Relaxed crystal structures

Ca3Ga2N4 (C2/c), relaxed in r2SCAN:
{"group": "C2/c", "cell": {"a": 10.629, "b": 8.321, "c": 5.553, "beta": 88.81}, "sites": [["Ca", "4e", 0, 0.1016, 0.25], ["Ca", "8f", 0.1163, 0.3647, 0.9552], ["Ga", "8f", 0.203, 0.1192, 0.5946], ["N", "8f", 0.1179, 0.325, 0.4815], ["N", "8f", 0.158, 0.0812, 0.932]]}

Ca2Zn2SnN4 (R-3m), relaxed in r2SCAN:
{"group": "R-3m", "cell": {"a": 3.372, "c": 34.588}, "sites": [["Sn", "3a", 0, 0, 0], ["Ca", "6c", 0, 0, 0.4123], ["Zn", "6c", 0, 0, 0.1911], ["N", "6c", 0, 0, 0.299], ["N", "6c", 0, 0, 0.1244]]}

Ca2Zn2HfN4 (R-3m), relaxed in r2SCAN:
{"group": "R-3m", "cell": {"a": 3.35, "c": 34.892}, "sites": [["Hf", "3a", 0, 0, 0], ["Ca", "6c", 0, 0, 0.4127], ["Zn", "6c", 0, 0, 0.1912], ["N", "6c", 0, 0, 0.2998], ["N", "6c", 0, 0, 0.1245]]}

Ca2Zn2TiN4 (R-3m), relaxed in r2SCAN:
{"group": "R-3m", "cell": {"a": 3.278, "c": 34.65}, "sites": [["Ti", "3a", 0, 0, 0], ["Ca", "6c", 0, 0, 0.4104], ["Zn", "6c", 0, 0, 0.192], ["N", "6c", 0, 0, 0.3019], ["N", "6c", 0, 0, 0.1229]]}

Ca2Zn2TiN4 (C2/m), relaxed in r2SCAN:
{"group": "C2/m", "cell": {"a": 12.322, "b": 3.21, "c": 6.004, "beta": 112.99}, "sites": [["Ti", "2a", 0, 0, 0], ["Ca", "4i", 0.1325, 0, 0.5343], ["Zn", "4i", 0.3277, 0, 0.0013], ["N", "4i", 0.4935, 0, 0.2282], ["N", "4i", 0.2077, 0, 0.2103]]}

Ca2ZnAl2N4 (P63/mmc), relaxed in r2SCAN:
{"group": "P6_3/mmc", "cell": {"a": 3.335, "c": 23.484}, "sites": [["Ca", "4f", "1/3", "2/3", 0.5549], ["Zn", "2c", "1/3", "2/3", 0.25], ["Al", "4e", 0, 0, 0.1672], ["N", "2a", 0, 0, 0], ["N", "2b", 0, 0, 0.25], ["N", "4f", "1/3", "2/3", 0.1458]]}

Ca2Zn2SiN4 (C2/m), relaxed in r2SCAN:
{"group": "C2/m", "cell": {"a": 11.385, "b": 6.948, "c": 5.71, "beta": 90.68}, "sites": [["Ca", "2a", 0, 0, 0], ["Ca", "2b", 0, 0.5, 0], ["Ca", "4e", 0.25, 0.25, 0], ["Zn", "8j", 0.0929, 0.2264, 0.388], ["Si", "4i", 0.3326, 0, 0.3815], ["N", "4i", 0.1818, 0, 0.2541], ["N", "8j", 0.4074, 0.2109, 0.2672], ["N", "4i", 0.3368, 0, 0.6878]]}

Ca2ZnAl2N4 (C2/c), relaxed in r2SCAN:
{"group": "C2/c", "cell": {"a": 10.368, "b": 8.253, "c": 5.229, "beta": 86.81}, "sites": [["Zn", "4e", 0, 0.0572, 0.25], ["Ca", "8f", 0.1086, 0.3572, 0.9931], ["Al", "8f", 0.1931, 0.123, 0.5788], ["N", "8f", 0.1277, 0.332, 0.4816], ["N", "8f", 0.1437, 0.0741, 0.9282]]}

Ca2Zn2GeN4 (R-3m), relaxed in r2SCAN:
{"group": "R-3m", "cell": {"a": 3.287, "c": 34.242}, "sites": [["Ge", "3a", 0, 0, 0], ["Ca", "6c", 0, 0, 0.4095], ["Zn", "6c", 0, 0, 0.1922], ["N", "6c", 0, 0, 0.3025], ["N", "6c", 0, 0, 0.1225]]}

Ca2Zn2HfN4 (R-3m), relaxed in r2SCAN:
{"group": "R-3m", "cell": {"a": 3.35, "c": 69.786}, "sites": [["Ca", "3a", 0, 0, 0], ["Ca", "3b", 0, 0, 0.5], ["Ca", "6c", 0, 0, 0.4127], ["Hf", "6c", 0, 0, 0.2937], ["Zn", "6c", 0, 0, 0.1107], ["Zn", "6c", 0, 0, 0.1981], ["N", "6c", 0, 0, 0.3562], ["N", "6c", 0, 0, 0.0564], ["N", "6c", 0, 0, 0.2314], ["N", "6c", 0, 0, 0.1441]]}

Ca2Zn2HfN4 (C2/m), relaxed in r2SCAN:
{"group": "C2/m", "cell": {"a": 11.887, "b": 6.973, "c": 5.969, "beta": 85.94}, "sites": [["Ca", "2a", 0, 0, 0], ["Ca", "2b", 0, 0.5, 0], ["Ca", "4e", 0.25, 0.25, 0], ["Zn", "8j", 0.0766, 0.2336, 0.36], ["Hf", "4i", 0.3106, 0, 0.419], ["N", "4i", 0.1587, 0, 0.233], ["N", "8j", 0.4064, 0.224, 0.2859], ["N", "4i", 0.345, 0, 0.7523]]}
